Relaxed structures: amorphous In70Si21Zn9 oxide

A learned potential made each cell by melting and quenching, and DFT then relaxed it at 0 K.

A cell of the glass, with its volume free (In28O62Si8Zn4), relaxed in r2SCAN+rVV10:
102
Lattice="10.9092 0 0 0 10.9092 0 0 0 10.9092" pbc="T T T"
In 9.309 5.667 0.014
In 2.556 5.808 0.138
In 6.054 5.236 0.194
Si 1.353 8.959 0.24
O 8.728 0.834 0.443
O 2.845 1.059 0.424
O 3.554 3.87 0.357
O 4.537 6.534 0.681
O 7.783 8.78 0.806
In 4.259 10.631 0.974
O 7.165 3.665 1.13
O 2.741 9.149 1.187
O 0.09 8.837 1.312
Zn 10.786 1.988 1.391
O 7.634 6.205 1.415
O 5.3 1.552 1.594
In 9.1 10.149 1.801
In 3.249 2.484 1.921
O 10.115 5.407 1.912
O 1.342 3.116 2.007
O 1.974 6.496 2.028
Si 7.563 7.687 2.049
In 3.88 7.597 2.329
O 10.57 0.411 2.625
In 0.038 7.203 2.618
In 8.235 4.413 2.736
O 9.646 2.89 2.774
O 6.168 7.951 2.792
O 8.846 8.079 3.019
O 4.652 10.003 3.006
O 7.718 0.208 3.326
O 2.718 0.764 3.376
In 6.094 1.79 3.444
In 0.423 4.21 3.41
O 4.328 3.376 3.61
In 1.105 10.325 3.718
Zn 6.531 9.637 3.77
O 7.594 5.714 4.205
O 0.814 8.354 4.168
Si 3.842 10.8 4.208
O 7.444 3.004 4.292
O 3.806 7.181 4.284
In 9.296 1.506 4.363
O 2.185 4.876 4.466
O 10.572 5.924 4.606
Si 3.47 3.983 4.867
O 4.933 0.85 4.958
O 10.792 3.02 5.206
O 2.96 9.862 5.175
O 0.027 0.304 5.306
In 1.941 6.986 5.267
In 8.78 7.046 5.306
O 6.031 9.191 5.545
In 6.65 4.449 5.634
In 5.285 7.302 5.71
O 4.498 4.88 5.826
O 8.841 9.021 5.835
O 2.934 2.791 5.871
O 8.234 1.103 6.359
In 1.075 1.805 6.475
In 10.608 4.675 6.459
O 6.896 6.33 6.632
O 6.157 2.784 6.945
O 3.618 7.48 6.942
In 10.386 9.894 6.892
In 7.305 10.055 6.898
In 4.37 1.685 6.99
O 8.433 3.774 6.979
O 1.454 5.835 7.019
O 0.988 8.559 7.24
Si 7.696 2.324 7.348
O 9.623 6.334 7.276
In 2.908 9.381 7.308
O 2.586 0.545 7.374
Zn 3.352 5.59 7.447
O 5.624 0.194 7.798
O 0.49 3.359 7.936
O 0.093 0.667 8.021
Zn 8.052 5.422 8.101
O 8.818 9.852 8.502
In 0.449 6.99 8.571
O 6.251 8.828 8.661
O 7.883 1.807 8.881
O 3.462 2.448 8.851
Si 5.346 10.12 9.08
O 3.796 5.129 9.177
O 3.756 9.84 9.226
In 9.624 0.672 9.516
In 2.01 0.872 9.468
Si 0.086 3.663 9.484
O 9.422 4.079 9.631
Si 4.102 3.625 9.74
O 7.408 6.134 9.735
In 7.971 8.241 9.651
O 5.719 3.451 9.851
O 0.851 5.03 9.986
O 9.846 7.405 9.958
O 1.708 7.649 10.2
O 0.862 10.199 10.223
O 0.306 2.238 10.306
O 5.842 10.817 10.477
In 6.862 1.907 10.89

A cell of the glass, with its volume free (In28O63Si9Zn3), relaxed in r2SCAN+rVV10:
103
Lattice="11.0277 0 0 0 11.0277 0 0 0 11.0277" pbc="T T T"
In 7.723 1.468 0.042
O 2.659 3.276 0.024
In 0.052 0.549 0.17
O 3.924 0.78 0.17
O 3.379 6.136 0.154
O 9.008 10.835 0.162
O 0.247 4.381 0.641
Zn 8.007 7.61 0.63
O 0.636 7.837 0.591
In 5.452 10.37 0.687
In 4.592 2.728 0.884
O 6.283 8.51 1.093
Si 1.503 3.437 1.184
In 5.01 6.66 1.327
O 6.237 1.211 1.447
O 8.226 5.741 1.415
In 1.799 6.387 1.476
O 5.773 4.425 1.559
O 1.061 1.956 1.657
Zn 1.341 9.234 1.736
O 9.003 1.722 1.863
Zn 9.919 5.079 1.989
O 0.026 10.635 2.05
O 3.273 7.931 2.238
O 8.694 8.504 2.292
In 9.053 10.59 2.338
O 2.125 4.403 2.372
O 4.198 2.112 2.817
O 4.946 10.029 2.807
O 0.266 6.249 2.998
O 2.344 10.153 3.144
O 5.835 6.734 3.228
In 6.638 8.657 3.247
Si 9.16 2.368 3.348
O 10.21 3.613 3.335
In 6.95 4.992 3.28
Si 3.62 9.165 3.312
In 0.972 0.807 3.571
In 6.059 1.258 3.676
O 7.418 10.691 3.676
O 7.62 2.912 3.763
In 9.733 7.482 3.806
O 8.734 5.722 4.131
O 9.854 1.138 4.204
Si 3.622 2.687 4.222
In 0.909 4.52 4.228
O 1.984 2.606 4.385
O 10.637 9.209 4.382
O 4.23 4.148 4.473
O 4.087 8.577 4.727
O 7.875 8.402 4.982
O 4.334 1.564 5.198
O 1.386 10.907 5.502
In 8.307 10.407 5.647
Si 0.359 9.654 5.748
O 6.641 5.552 5.782
O 11.007 5.357 5.872
O 7.313 1.154 5.99
In 8.888 4.997 6.042
In 4.641 5.26 6.096
O 2.857 6.211 6.188
O 1.12 8.456 6.507
In 6.917 7.522 6.594
In 3.241 8.326 6.588
O 10.147 10.316 6.637
In 2.991 0.896 6.724
O 9.048 3.164 6.867
O 4.056 10.221 7.03
O 1.318 2.094 7.144
Si 7.89 2.072 7.201
In 1.146 6.164 7.42
O 8.641 6.68 7.384
O 7.396 9.506 7.475
O 5.143 7.743 7.677
O 6.607 2.893 7.769
In 10.851 0.908 7.881
O 3.996 2.418 8.1
O 4.814 4.843 8.186
O 8.699 1.08 8.26
In 5.514 9.876 8.387
Si 5.265 3.3 8.556
O 2.49 7.537 8.622
O 10.789 7.19 8.697
O 1.01 4.571 8.776
O 2.431 0.501 8.936
Si 9.218 6.895 8.899
In 2.101 2.795 9.013
In 8.599 10.093 9.205
In 4.262 6.605 9.334
O 10.758 10.268 9.272
O 8.952 5.525 9.685
In 0.977 8.579 9.696
O 0.137 2.036 9.751
In 10.304 3.967 9.801
O 8.536 8.068 9.801
O 6.635 10.864 9.907
O 4.133 9.568 10.011
O 5.644 3.201 10.132
Si 3.08 10.834 10.225
O 8.462 3.195 10.443
O 6.043 6.43 10.432
In 7.156 4.742 10.857
O 1.794 10.206 11.02

A cell of the glass, with its volume free (In28O62Si8Zn4), relaxed in r2SCAN+rVV10:
102
Lattice="10.9741 0 0 0 10.9741 0 0 0 10.9741" pbc="T T T"
In 7.68 1.187 0.315
O 3.521 2.642 0.362
In 5.491 3.382 0.429
O 5.768 1.391 1.231
O 10.262 7.225 1.185
Si 4.766 0.135 1.347
In 2.378 6.144 1.273
In 10.278 3.983 1.501
O 8.663 2.542 1.56
O 0.153 0.158 1.67
In 0.366 9.042 1.762
O 8.34 10.708 1.839
In 1.874 1.682 1.885
O 3.356 0.186 2.149
O 1.141 4.839 2.096
O 7.356 8.212 2.205
O 5.677 10.027 2.192
O 4.237 6.012 2.257
O 8.762 5.044 2.423
O 5.826 3.857 2.464
O 1.936 7.862 2.475
Si 7.246 9.792 2.586
Zn 5.492 7.675 2.657
O 0.1 2.546 2.817
In 9.625 1.046 2.949
In 8.887 6.969 2.945
Si 5.168 5.126 3.24
In 7.715 3.604 3.442
O 2.661 2.765 3.466
O 6.404 6.13 3.619
O 10.323 8.483 3.572
O 4.159 8.509 3.737
Si 2.599 8.137 3.936
O 5.106 1.295 4.104
O 8.065 1.752 4.177
In 1.09 3.905 4.173
O 7.356 10.006 4.199
In 3.935 10.601 4.311
O 2.037 9.563 4.565
O 4.547 4.659 4.661
O 10.583 5.216 4.692
O 10.156 0.192 4.943
O 2.194 6.914 4.946
In 3.901 2.68 5.129
O 8.623 7.24 5.067
In 9.07 9.331 5.182
In 0.061 7.075 5.333
In 6.665 0.826 5.425
O 7.643 4.27 5.522
O 10.434 2.751 5.576
In 6.896 6.18 5.748
O 2.687 0.966 5.985
O 5.105 7.199 6.027
Si 9.952 1.324 6.136
O 2.303 3.976 6.083
O 5.143 10.3 6.073
In 3.582 5.783 6.266
In 1.262 10.297 6.435
In 9.54 4.447 6.5
O 10.753 8.806 6.475
O 5.368 2.108 6.704
O 8.447 1.282 6.845
O 7.957 9.509 7.038
Zn 1.443 2.499 7.204
In 5.954 8.679 7.179
O 0.097 0.887 7.278
O 10.429 6.263 7.284
In 4.01 0.546 7.618
O 4.95 4.883 7.728
O 7.389 6.984 7.67
In 6.366 3.35 7.999
O 2.655 6.664 8.024
O 2.578 9.9 8.021
O 0.056 3.645 8.096
In 9.329 7.988 8.067
O 8.235 4.251 8.292
O 5.776 0 8.536
In 1.008 5.419 8.53
In 8.326 10.958 8.547
O 2.821 2.062 8.685
O 9.947 9.768 9.108
O 5.317 8.489 9.195
Zn 7.37 5.854 9.297
Zn 9.567 3.283 9.366
In 4.232 5.92 9.397
In 2.235 8.439 9.452
O 0.499 7.007 9.833
Si 5.705 9.95 9.808
O 9.331 1.407 9.891
O 6.627 2.479 9.888
O 2.407 4.445 9.87
O 8.796 7.041 9.923
Si 2.475 2.809 10.096
In 0.068 0.176 10.322
O 5.892 5.227 10.435
O 7.231 10.217 10.353
O 10.15 4.9 10.619
Si 10.136 6.567 10.68
O 1.13 2.083 10.776
O 3.278 7.17 10.752
O 1.302 9.588 10.885
O 4.538 10.411 10.855

A cell of the glass, with its volume free (In28O63Si9Zn3), relaxed in r2SCAN+rVV10:
103
Lattice="10.9837 0 0 0 10.9837 0 0 0 10.9837" pbc="T T T"
Si 9.938 4.485 0.157
Si 5.441 2.139 0.644
O 8.757 1.12 0.691
Si 2.332 10.767 0.741
In 2.811 7.552 0.835
O 1.47 9.395 0.761
In 5.53 9.758 0.906
O 1.307 1.016 0.999
In 1.957 3.003 1.044
O 10.831 3.388 0.988
O 9.652 8.184 1.125
Si 8.566 6.97 1.18
O 4.026 2.444 1.394
O 9.267 5.46 1.387
O 6.107 4.84 1.562
O 3.566 10.451 1.801
O 6.481 2.141 1.922
In 10.258 1.546 1.997
O 3.386 5.805 1.982
In 7.731 3.919 2.382
O 7.654 7.356 2.472
O 6.576 10.106 2.572
In 4.408 3.976 2.786
O 2.226 7.788 2.817
In 8.474 9.292 3.027
O 2.243 3.461 3.135
O 9.299 0.196 3.272
O 9.188 2.939 3.413
Si 3.427 6.63 3.461
In 5.961 0.81 3.586
O 0.729 1.392 3.56
O 4.577 7.859 3.591
Zn 3.441 9.54 3.71
In 6.372 6.72 4.117
O 4.559 5.475 4.187
O 10.187 8.991 4.235
Si 1.39 2.679 4.298
O 7.36 4.826 4.269
In 0.7 7.517 4.294
O 5.08 2.553 4.421
Zn 0.27 10.663 4.454
O 9.944 6.407 4.577
O 2.356 6.317 4.732
O 7.362 8.42 4.936
O 1.842 9.522 4.868
O 4.654 10.648 4.913
In 8.921 1.464 4.969
O 0.311 3.585 5.119
In 9.391 4.564 5.224
O 7.136 0.524 5.288
O 2.219 2.164 5.614
In 6.113 3.784 5.838
In 9.271 8.07 5.921
O 10.482 0.613 6.001
In 3.987 1.313 6.101
O 8.074 3.02 6.248
In 6.411 9.789 6.165
O 6.038 5.963 6.266
In 3.29 5.72 6.462
O 0.373 7.732 6.621
O 4.212 3.96 6.805
In 2.008 9.066 6.879
O 8.576 6.419 7.017
O 3.492 7.653 7.209
In 0.823 3.053 7.253
O 10.083 4.374 7.321
O 8.516 9.547 7.321
Si 7.085 6.039 7.496
O 3.314 10.719 7.504
O 5.238 1.906 7.677
O 1.714 5.038 7.765
In 10.019 0.029 7.909
In 10.77 6.169 8.018
O 5.76 9.59 8.135
O 7.065 4.628 8.328
O 2.312 1.943 8.411
In 8.665 3.151 8.429
O 1.037 10.323 8.427
O 10.413 1.997 8.457
O 6.595 7.222 8.477
Si 2.341 0.344 8.683
In 5.898 0.479 8.93
In 4.087 3.498 8.856
In 4.6 7.716 8.919
O 7.927 1.04 9.115
O 9.948 7.727 9.082
In 8.046 8.489 9.192
O 4.577 5.624 9.43
Zn 1.923 5.444 9.761
O 9.772 10.321 9.929
O 1.836 7.339 10.016
O 10.875 5.27 10.105
O 2.916 0.014 10.184
O 5.684 3.084 10.322
O 2.668 3.854 10.362
In 6.404 5.15 10.45
Si 8.477 0.189 10.452
O 8.565 3.904 10.482
In 0.069 8.639 10.492
O 7.354 9.929 10.593
O 7.667 6.874 10.81
O 5.411 0.66 10.943
O 4.558 8.282 10.912

A cell of the glass, with its volume free (In28O62Si8Zn4), relaxed in r2SCAN+rVV10:
102
Lattice="10.9664 0 0 0 10.9664 0 0 0 10.9664" pbc="T T T"
O 2.858 10.604 0.035
O 6.386 4.324 0.078
O 10.266 2.016 0.202
O 9.426 4.933 0.261
In 4.956 5.793 0.402
O 1.309 6.573 0.665
O 6.989 1.791 0.808
In 1.712 8.839 0.78
O 0.165 10.22 0.902
In 8.525 3.134 0.954
O 6.34 9.618 1.032
Zn 4.521 10.39 1.005
Zn 7.725 0.091 1.239
O 8.868 7.897 1.2
In 10.343 6.442 1.544
Zn 0.226 1.048 1.708
In 5.224 2.516 1.71
In 2.028 3.846 1.936
O 3.5 8.787 1.895
O 4.025 4.325 1.956
O 5.664 6.53 2.173
O 4.444 0.751 2.417
Zn 6.502 8.191 2.365
O 9.358 0.386 2.507
O 0.507 8.133 2.643
In 9.723 9.302 2.582
O 1.571 1.973 2.725
O 0.492 4.928 2.7
O 9.389 3.304 2.947
O 6.34 3.418 3.334
Si 3.706 8.763 3.5
In 5.219 5.173 3.65
O 9.386 5.937 3.551
O 7.833 8.802 3.649
Si 10.223 4.528 3.707
In 3.06 1.09 3.896
O 7.08 1.075 3.873
O 5.252 8.861 3.903
In 9.201 1.613 4.204
O 3.02 7.434 4.164
O 2.882 9.974 4.273
Si 6.424 2.463 4.727
In 1.068 8.236 4.711
In 6.636 10.217 4.672
O 3.608 4.736 4.932
O 10.044 8.816 4.881
O 4.905 1.783 4.967
In 8.501 7.229 4.968
O 6.809 5.938 5.058
O 10.69 4.062 5.157
O 10.725 1.004 5.404
O 7.923 2.532 5.596
O 5.896 3.747 5.842
O 2.584 1.318 5.989
In 3.45 6.469 6.042
In 3.884 3.082 6.382
O 1.415 6.829 6.391
O 1.299 9.612 6.393
O 7.972 10.499 6.427
Si 6.475 5.134 6.467
In 3.368 10.302 6.532
In 10.104 10.273 6.485
O 5.513 10.378 6.462
O 9.682 6.403 6.712
In 0.375 5.08 6.907
O 7.605 7.778 6.977
In 0.828 1.921 7.091
O 5.225 5.953 7.161
O 3.734 8.232 7.159
O 2.068 3.74 7.341
Si 6.749 10.659 7.538
In 8.534 2.536 7.599
O 7.573 4.77 7.587
Si 9.017 7.459 7.758
O 10.418 3.486 7.932
O 10.068 8.705 7.947
O 10.039 0.885 8.005
In 1.275 8.326 8.032
O 6.888 1.19 8.145
In 5.578 7.845 8.075
O 4.724 3.202 8.288
O 3.658 10.807 8.495
O 6.577 9.559 8.734
O 0.779 5.735 9.077
O 1.777 1.593 9.184
O 1.09 10.156 9.169
O 8.745 7.023 9.302
Si 2.442 0.097 9.494
In 3.061 3.311 9.497
O 8.197 3.146 9.6
In 6.108 2.4 9.701
In 7.686 5.27 9.684
O 2.261 7.838 9.772
In 10.336 0.148 9.977
In 10.74 3.767 9.967
O 6.145 7.02 9.991
O 3.375 5.515 10.05
Si 1.905 6.257 10.14
In 7.637 8.588 10.499
O 8.538 10.424 10.55
O 4.353 2.2 10.8
O 1.587 3.85 10.907

A cell of the glass, with its volume free (In28O62Si8Zn4), relaxed in r2SCAN+rVV10:
102
Lattice="10.9016 0 0 0 10.9016 0 0 0 10.9016" pbc="T T T"
O 9.671 2.374 0.058
O 9.73 9.72 0.217
In 3.701 2.946 0.493
In 8.099 5.513 0.459
Si 8.156 2.16 0.69
O 1.637 2.609 0.653
In 3.031 6.475 0.921
Si 8.69 8.71 0.918
O 1.457 7.894 1.025
O 7.109 9.217 1.099
In 6.002 0.123 1.204
In 0.137 3.971 1.17
O 4.09 9.646 1.218
O 7.741 3.562 1.414
O 1.226 0.062 1.496
O 9.812 5.56 1.567
O 5.002 1.885 1.741
O 4.298 4.593 1.66
O 8.11 0.966 1.791
In 5.476 7.845 2.004
O 1.595 5.294 2.099
O 6.815 6.096 2.055
O 9.266 8.139 2.346
In 2.365 9.309 2.434
In 0.218 6.87 2.576
In 6.195 4.075 2.734
O 3.642 7.188 2.809
In 1.281 1.474 3.026
O 10.555 2.896 3.002
O 5.742 10.593 3.417
In 3.141 5.005 3.484
In 8.822 1.403 3.629
O 2.886 2.788 3.682
In 8.158 6.786 3.693
O 6.635 8.273 3.671
O 0.918 8.46 3.703
O 2.707 0 3.836
In 4.677 1.454 3.774
O 6.577 2.347 4.214
O 10.735 0.528 4.29
O 10.265 5.834 4.346
O 8.235 10.391 4.276
O 7.47 4.948 4.45
Si 6.741 9.729 4.401
O 4.94 4.64 4.494
In 10.209 9.449 4.493
In 10.372 3.878 4.978
O 8.975 7.958 5.246
O 2.152 5.051 5.316
O 9.073 2.298 5.443
Si 6.144 5.257 5.398
O 3.642 9.15 5.499
Si 3.055 10.632 5.453
O 4.011 1.051 5.713
Zn 2.824 2.751 5.659
O 6.171 6.787 5.797
O 0.867 2.695 6.046
O 6.467 9.629 6.011
In 7.151 2.503 6.29
In 10.224 6.639 6.345
O 1.319 7.36 6.412
O 1.809 10.821 6.49
In 10.641 0.961 6.553
Si 2.247 6.02 6.588
O 6.387 4.398 6.79
In 4.969 8.23 6.771
O 10.314 9.806 6.763
O 9.517 4.627 6.975
Zn 8.431 8.981 6.99
O 3.707 6.324 7.178
O 3.322 3.135 7.521
In 1.497 9.097 7.681
O 5.655 1.845 7.816
O 8.432 1.765 7.85
O 1.36 5.193 7.766
In 7.694 5.768 7.841
Zn 1.455 3.14 7.93
O 9.017 7.28 7.857
O 3.567 8.894 8.347
O 6.05 7.019 8.42
Si 4.393 2.522 8.584
O 7.682 9.612 8.606
O 0.22 1.898 8.661
In 6.995 0.573 8.83
In 9.504 3.35 8.821
In 4.485 5.84 9.112
O 0.728 7.387 9.137
Si 1.067 5.821 9.291
O 7.944 4.58 9.531
O 4.736 3.805 9.599
O 1.418 10.166 9.619
O 3.673 1.503 9.685
O 0.029 4.75 9.922
In 6.54 8.434 9.871
O 2.539 5.586 10.004
In 3.532 10.152 10.027
O 5.593 10.347 10.067
In 0.53 0.937 10.619
O 7.029 1.67 10.569
Zn 0.361 8.706 10.555
O 8.314 7.496 10.745
O 4.894 7.131 10.864
